Relaxed structures from a DFT study of SiH2I adsorbed on Si-terminated MnP-type RhSi(011) (axes b < a < c)

They can include metastable forms and reference structures, such as a clean host or a free molecule. Learned potentials proposed many of the starting structures, and made any amorphous part.

A slab (H2IRh48Si49), relaxed in rev-vdW-DF2 with the first 48 atoms held:
100
Lattice="13.2151 0 0 -5.5688 11.9845 0 0 0 22.5" pbc="T T F"
Si 12.645 1.027 6
Si 5.431 1.414 6
Si 7.949 4.023 6
Si 0.735 4.41 6
Si 3.253 7.019 6
Si 9.255 7.406 6
Si -1.443 10.016 6
Si 4.559 10.403 6
Rh 10.353 0.718 6.726
Rh 1.421 2.201 6.726
Rh 5.657 3.714 6.726
Rh 9.94 5.197 6.726
Rh 0.961 6.71 6.726
Rh 5.244 8.194 6.726
Rh -3.735 9.707 6.726
Rh 0.548 11.19 6.726
Rh 3.475 0.243 6.992
Rh 7.711 1.756 6.992
Rh -1.221 3.239 6.992
Rh 3.015 4.752 6.992
Rh 7.298 6.235 6.992
Rh -1.681 7.748 6.992
Rh 2.602 9.231 6.992
Rh 6.838 10.744 6.992
Si 3.701 2.543 7.718
Si 9.702 2.93 7.718
Si -0.995 5.539 7.718
Si 5.006 5.926 7.718
Si 7.524 8.535 7.718
Si 0.31 8.922 7.718
Si 2.828 11.531 7.718
Si -4.386 11.918 7.718
Si 0.161 2.173 8.795
Si 6.162 2.559 8.795
Si 8.68 5.169 8.795
Si 1.466 5.556 8.795
Si 3.984 8.165 8.795
Si -3.23 8.552 8.795
Si -0.712 11.161 8.795
Si 5.289 11.548 8.795
Rh 6.848 0.35 9.521
Rh 11.084 1.863 9.521
Rh 2.152 3.346 9.521
Rh 6.388 4.859 9.521
Rh -2.544 6.343 9.521
Rh 1.692 7.856 9.521
Rh 5.975 9.339 9.521
Rh -3.004 10.852 9.521
Rh 4.218 1.393 9.726
Rh -0.477 4.39 9.731
Rh 3.754 5.908 9.739
Rh 8.044 7.389 9.739
Rh -0.949 8.915 9.735
Rh 3.348 10.38 9.721
Rh 7.569 11.91 9.736
Rh 8.441 2.91 9.765
Si 9.139 0.694 10.464
Si 1.928 1.089 10.479
Si 4.451 3.674 10.535
Si 10.459 4.082 10.477
Si -0.266 6.7 10.487
Si 5.753 7.079 10.485
Si 8.248 9.7 10.485
Si 1.064 10.07 10.471
Si 5.618 0.459 11.626
Si 7.009 3.836 11.629
Si 11.701 0.808 11.66
Si 0.922 3.473 11.651
Si 9.443 6.478 11.669
Si 2.318 6.777 11.659
Si 4.739 9.475 11.658
Si -2.392 9.792 11.659
Rh 2.438 9.15 12.246
Rh 3.322 0.193 12.256
Rh -1.373 3.174 12.276
Rh 3.037 4.564 12.276
Rh 7.142 6.175 12.291
Rh -1.675 7.585 12.274
Rh 6.827 10.591 12.272
Rh 7.644 1.622 12.356
Rh 0.713 1.174 12.501
Rh 9.238 4.167 12.483
Rh 0.326 5.641 12.509
Rh 4.539 7.179 12.502
Rh 8.834 8.653 12.513
Rh -0.161 10.162 12.466
Rh 4.106 11.652 12.501
Rh 5.046 2.65 12.737
Si -1.984 5.352 13.037
Si 6.53 8.362 13.042
Si -4.148 10.956 13.05
Si 9.964 1.954 13.055
Si 2.678 2.36 13.057
Si 5.233 5.005 13.072
Si 0.558 7.949 13.052
Si 1.838 11.285 13.143
Si 6.708 2.067 14.427
H 5.107 2.132 14.545
H 7.239 3.027 15.437
I 1.305 11.808 15.814

A slab (H2IRh48Si49), relaxed in rev-vdW-DF2 with the first 48 atoms held:
100
Lattice="13.2151 0 0 -5.5688 11.9845 0 0 0 22.5" pbc="T T F"
Si 12.645 1.027 6
Si 5.431 1.414 6
Si 7.949 4.023 6
Si 0.735 4.41 6
Si 3.253 7.019 6
Si 9.255 7.406 6
Si -1.443 10.016 6
Si 4.559 10.403 6
Rh 10.353 0.718 6.726
Rh 1.421 2.201 6.726
Rh 5.657 3.714 6.726
Rh 9.94 5.197 6.726
Rh 0.961 6.71 6.726
Rh 5.244 8.194 6.726
Rh -3.735 9.707 6.726
Rh 0.548 11.19 6.726
Rh 3.475 0.243 6.992
Rh 7.711 1.756 6.992
Rh -1.221 3.239 6.992
Rh 3.015 4.752 6.992
Rh 7.298 6.235 6.992
Rh -1.681 7.748 6.992
Rh 2.602 9.231 6.992
Rh 6.838 10.744 6.992
Si 3.701 2.543 7.718
Si 9.702 2.93 7.718
Si -0.995 5.539 7.718
Si 5.006 5.926 7.718
Si 7.524 8.535 7.718
Si 0.31 8.922 7.718
Si 2.828 11.531 7.718
Si -4.386 11.918 7.718
Si 0.161 2.173 8.795
Si 6.162 2.559 8.795
Si 8.68 5.169 8.795
Si 1.466 5.556 8.795
Si 3.984 8.165 8.795
Si -3.23 8.552 8.795
Si -0.712 11.161 8.795
Si 5.289 11.548 8.795
Rh 6.848 0.35 9.521
Rh 11.084 1.863 9.521
Rh 2.152 3.346 9.521
Rh 6.388 4.859 9.521
Rh -2.544 6.343 9.521
Rh 1.692 7.856 9.521
Rh 5.975 9.339 9.521
Rh -3.004 10.852 9.521
Rh 4.222 1.398 9.734
Rh 8.446 2.926 9.743
Rh -0.475 4.388 9.723
Rh 3.749 5.914 9.736
Rh 8.034 7.378 9.724
Rh 3.342 10.382 9.734
Rh 7.579 11.9 9.735
Rh -0.948 8.907 9.771
Si 9.124 0.706 10.484
Si 1.928 1.09 10.484
Si 4.429 3.707 10.49
Si 10.454 4.076 10.467
Si -0.24 6.686 10.457
Si 5.749 7.079 10.491
Si 8.275 9.659 10.539
Si 1.052 10.079 10.514
Si 9.416 6.479 11.615
Si 2.336 6.808 11.649
Si -2.382 9.838 11.618
Si 5.625 0.485 11.666
Si 11.716 0.786 11.652
Si 0.934 3.49 11.655
Si 7.005 3.812 11.665
Si 4.75 9.465 11.651
Rh -1.37 3.162 12.248
Rh 3.321 0.201 12.281
Rh 7.719 1.596 12.279
Rh 3.019 4.609 12.284
Rh 7.156 6.196 12.285
Rh -1.745 7.596 12.327
Rh 2.454 9.177 12.288
Rh 6.867 10.563 12.271
Rh 0.72 1.201 12.508
Rh 5.018 2.663 12.517
Rh 9.241 4.18 12.487
Rh 0.304 5.669 12.507
Rh 4.552 7.175 12.522
Rh 4.154 11.635 12.507
Rh -0.167 10.161 12.565
Rh 8.895 8.668 12.771
Si 9.951 1.957 13.035
Si -1.971 5.304 13.006
Si 0.603 7.942 13.046
Si 1.855 11.351 13.048
Si 2.714 2.381 13.052
Si 5.253 4.966 13.065
Si 6.521 8.368 13.067
Si -4.161 11.019 13.056
Si -2.668 7.976 14.443
H 8.952 8.359 14.56
H -2.655 6.909 15.496
I -1.38 9.878 15.53

A slab (H2IRh48Si49), relaxed in rev-vdW-DF2 with the first 48 atoms held:
100
Lattice="13.2151 0 0 -5.5688 11.9845 0 0 0 22.5" pbc="T T F"
Si 12.645 1.027 6
Si 5.431 1.414 6
Si 7.949 4.023 6
Si 0.735 4.41 6
Si 3.253 7.019 6
Si 9.255 7.406 6
Si -1.443 10.016 6
Si 4.559 10.403 6
Rh 10.353 0.718 6.726
Rh 1.421 2.201 6.726
Rh 5.657 3.714 6.726
Rh 9.94 5.197 6.726
Rh 0.961 6.71 6.726
Rh 5.244 8.194 6.726
Rh -3.735 9.707 6.726
Rh 0.548 11.19 6.726
Rh 3.475 0.243 6.992
Rh 7.711 1.756 6.992
Rh -1.221 3.239 6.992
Rh 3.015 4.752 6.992
Rh 7.298 6.235 6.992
Rh -1.681 7.748 6.992
Rh 2.602 9.231 6.992
Rh 6.838 10.744 6.992
Si 3.701 2.543 7.718
Si 9.702 2.93 7.718
Si -0.995 5.539 7.718
Si 5.006 5.926 7.718
Si 7.524 8.535 7.718
Si 0.31 8.922 7.718
Si 2.828 11.531 7.718
Si -4.386 11.918 7.718
Si 0.161 2.173 8.795
Si 6.162 2.559 8.795
Si 8.68 5.169 8.795
Si 1.466 5.556 8.795
Si 3.984 8.165 8.795
Si -3.23 8.552 8.795
Si -0.712 11.161 8.795
Si 5.289 11.548 8.795
Rh 6.848 0.35 9.521
Rh 11.084 1.863 9.521
Rh 2.152 3.346 9.521
Rh 6.388 4.859 9.521
Rh -2.544 6.343 9.521
Rh 1.692 7.856 9.521
Rh 5.975 9.339 9.521
Rh -3.004 10.852 9.521
Rh 4.214 1.393 9.734
Rh 8.452 2.912 9.736
Rh -0.474 4.394 9.734
Rh 3.75 5.923 9.743
Rh 8.044 7.384 9.723
Rh -0.947 8.91 9.736
Rh 3.338 10.374 9.724
Rh 7.571 11.903 9.773
Si 9.148 0.67 10.539
Si 1.924 1.091 10.516
Si 4.428 3.702 10.484
Si 10.448 4.086 10.485
Si -0.267 6.704 10.49
Si 5.758 7.072 10.467
Si 8.28 9.682 10.457
Si 1.053 10.075 10.492
Si 11.706 0.85 11.617
Si 4.72 9.476 11.615
Si -2.36 9.803 11.648
Si 5.623 0.477 11.65
Si 0.928 3.481 11.665
Si 7.02 3.782 11.652
Si 9.454 6.487 11.655
Si 2.309 6.808 11.665
Rh 7.149 6.158 12.249
Rh 3.327 0.189 12.288
Rh 7.739 1.575 12.271
Rh -1.375 3.198 12.283
Rh 3.022 4.591 12.278
Rh -1.677 7.605 12.284
Rh 2.46 9.192 12.285
Rh 6.773 10.59 12.331
Rh 5.027 2.646 12.507
Rh 9.239 4.198 12.508
Rh 0.322 5.659 12.517
Rh 4.545 7.175 12.487
Rh 8.823 8.665 12.507
Rh -0.144 10.17 12.523
Rh 0.705 1.172 12.57
Rh 4.2 11.665 12.772
Si 2.728 2.363 13.048
Si 5.254 4.953 13.034
Si 6.548 8.299 13.007
Si -4.092 10.937 13.045
Si 9.926 2.032 13.054
Si -1.982 5.377 13.054
Si 0.556 7.962 13.065
Si 1.825 11.364 13.067
Si 5.854 10.987 14.444
H 4.257 11.364 14.564
I 12.715 0.924 15.501
H 5.885 9.94 15.517

A slab (H2IRh48Si49), relaxed in rev-vdW-DF2 with the first 48 atoms held:
100
Lattice="13.2151 0 0 -5.5688 11.9845 0 0 0 22.5" pbc="T T F"
Si 12.645 1.027 6
Si 5.431 1.414 6
Si 7.949 4.023 6
Si 0.735 4.41 6
Si 3.253 7.019 6
Si 9.255 7.406 6
Si -1.443 10.016 6
Si 4.559 10.403 6
Rh 10.353 0.718 6.726
Rh 1.421 2.201 6.726
Rh 5.657 3.714 6.726
Rh 9.94 5.197 6.726
Rh 0.961 6.71 6.726
Rh 5.244 8.194 6.726
Rh -3.735 9.707 6.726
Rh 0.548 11.19 6.726
Rh 3.475 0.243 6.992
Rh 7.711 1.756 6.992
Rh -1.221 3.239 6.992
Rh 3.015 4.752 6.992
Rh 7.298 6.235 6.992
Rh -1.681 7.748 6.992
Rh 2.602 9.231 6.992
Rh 6.838 10.744 6.992
Si 3.701 2.543 7.718
Si 9.702 2.93 7.718
Si -0.995 5.539 7.718
Si 5.006 5.926 7.718
Si 7.524 8.535 7.718
Si 0.31 8.922 7.718
Si 2.828 11.531 7.718
Si -4.386 11.918 7.718
Si 0.161 2.173 8.795
Si 6.162 2.559 8.795
Si 8.68 5.169 8.795
Si 1.466 5.556 8.795
Si 3.984 8.165 8.795
Si -3.23 8.552 8.795
Si -0.712 11.161 8.795
Si 5.289 11.548 8.795
Rh 6.848 0.35 9.521
Rh 11.084 1.863 9.521
Rh 2.152 3.346 9.521
Rh 6.388 4.859 9.521
Rh -2.544 6.343 9.521
Rh 1.692 7.856 9.521
Rh 5.975 9.339 9.521
Rh -3.004 10.852 9.521
Rh 4.221 1.391 9.721
Rh 8.442 2.921 9.736
Rh -0.478 4.389 9.726
Rh 8.043 7.386 9.732
Rh -0.942 8.904 9.739
Rh 3.348 10.386 9.739
Rh 7.57 11.911 9.735
Rh 3.745 5.906 9.765
Si 9.121 0.712 10.486
Si 1.937 1.082 10.471
Si 4.443 3.69 10.464
Si 10.447 4.085 10.479
Si -0.245 6.67 10.535
Si 5.763 7.078 10.477
Si 8.253 9.697 10.487
Si 1.057 10.075 10.485
Si 0.922 3.455 11.626
Si 2.313 6.833 11.629
Si 5.612 0.487 11.658
Si 11.696 0.804 11.659
Si 7.005 3.804 11.66
Si 9.441 6.469 11.651
Si 4.747 9.474 11.669
Si -2.378 9.773 11.659
Rh 3.31 0.162 12.246
Rh 7.7 1.603 12.273
Rh -1.374 3.189 12.256
Rh 7.146 6.17 12.276
Rh -1.658 7.56 12.276
Rh 2.446 9.171 12.292
Rh 6.844 10.581 12.274
Rh 2.948 4.618 12.356
Rh 0.711 1.173 12.466
Rh 4.978 2.663 12.5
Rh 9.233 4.17 12.501
Rh 4.542 7.163 12.483
Rh 8.845 8.636 12.509
Rh -0.157 10.175 12.502
Rh 4.138 11.649 12.513
Rh 0.351 5.646 12.739
Si 6.535 8.348 13.037
Si 1.834 11.358 13.042
Si 9.94 1.968 13.05
Si 2.711 2.297 13.143
Si 5.268 4.95 13.055
Si -2.017 5.356 13.057
Si 0.537 8.001 13.072
Si -4.138 10.945 13.052
Si 2.012 5.063 14.426
H 0.409 5.13 14.545
H 2.545 6.019 15.44
I 2.172 2.817 15.81

A slab (H2IRh48Si49), relaxed in rev-vdW-DF2 with the first 48 atoms held:
100
Lattice="13.2151 0 0 -5.5688 11.9845 0 0 0 22.5" pbc="T T F"
Si 12.645 1.027 6
Si 5.431 1.414 6
Si 7.949 4.023 6
Si 0.735 4.41 6
Si 3.253 7.019 6
Si 9.255 7.406 6
Si -1.443 10.016 6
Si 4.559 10.403 6
Rh 10.353 0.718 6.726
Rh 1.421 2.201 6.726
Rh 5.657 3.714 6.726
Rh 9.94 5.197 6.726
Rh 0.961 6.71 6.726
Rh 5.244 8.194 6.726
Rh -3.735 9.707 6.726
Rh 0.548 11.19 6.726
Rh 3.475 0.243 6.992
Rh 7.711 1.756 6.992
Rh -1.221 3.239 6.992
Rh 3.015 4.752 6.992
Rh 7.298 6.235 6.992
Rh -1.681 7.748 6.992
Rh 2.602 9.231 6.992
Rh 6.838 10.744 6.992
Si 3.701 2.543 7.718
Si 9.702 2.93 7.718
Si -0.995 5.539 7.718
Si 5.006 5.926 7.718
Si 7.524 8.535 7.718
Si 0.31 8.922 7.718
Si 2.828 11.531 7.718
Si -4.386 11.918 7.718
Si 0.161 2.173 8.795
Si 6.162 2.559 8.795
Si 8.68 5.169 8.795
Si 1.466 5.556 8.795
Si 3.984 8.165 8.795
Si -3.23 8.552 8.795
Si -0.712 11.161 8.795
Si 5.289 11.548 8.795
Rh 6.848 0.35 9.521
Rh 11.084 1.863 9.521
Rh 2.152 3.346 9.521
Rh 6.388 4.859 9.521
Rh -2.544 6.343 9.521
Rh 1.692 7.856 9.521
Rh 5.975 9.339 9.521
Rh -3.004 10.852 9.521
Rh 4.222 1.395 9.734
Rh 8.44 2.917 9.729
Rh -0.469 4.398 9.74
Rh 3.743 5.912 9.726
Rh 8.04 7.391 9.736
Rh -0.954 8.911 9.723
Rh 7.571 11.907 9.736
Rh 3.344 10.381 9.77
Si 9.123 0.72 10.473
Si 1.933 1.079 10.487
Si 4.43 3.704 10.477
Si 10.447 4.081 10.485
Si -0.279 6.711 10.471
Si 5.727 7.08 10.509
Si 8.253 9.698 10.487
Si 1.04 10.075 10.469
Si 2.3 6.787 11.639
Si 4.785 9.465 11.645
Si 5.621 0.47 11.655
Si 11.719 0.804 11.668
Si 0.928 3.447 11.658
Si 7.016 3.801 11.653
Si 9.434 6.46 11.662
Si -2.361 9.788 11.664
Rh 3.338 0.168 12.275
Rh 7.71 1.596 12.266
Rh -1.376 3.171 12.27
Rh 3.021 4.587 12.254
Rh 7.128 6.173 12.263
Rh -1.694 7.565 12.264
Rh 2.504 9.115 12.336
Rh 6.85 10.582 12.286
Rh 0.734 1.169 12.513
Rh 5.019 2.647 12.5
Rh 9.235 4.169 12.505
Rh 0.317 5.625 12.46
Rh 8.849 8.642 12.507
Rh -0.117 10.133 12.507
Rh 4.135 11.63 12.481
Rh 4.548 7.184 12.599
Si 9.945 1.952 13.033
Si 5.252 4.945 13.029
Si -4.129 10.941 13.047
Si 1.824 11.376 13.047
Si 2.724 2.351 13.052
Si -1.988 5.346 13.057
Si 0.493 7.903 13.141
Si 6.571 8.349 13.062
Si 2.503 8.643 14.584
H 1.108 7.75 14.756
H 2.128 9.666 15.61
I 4.015 7.118 15.892
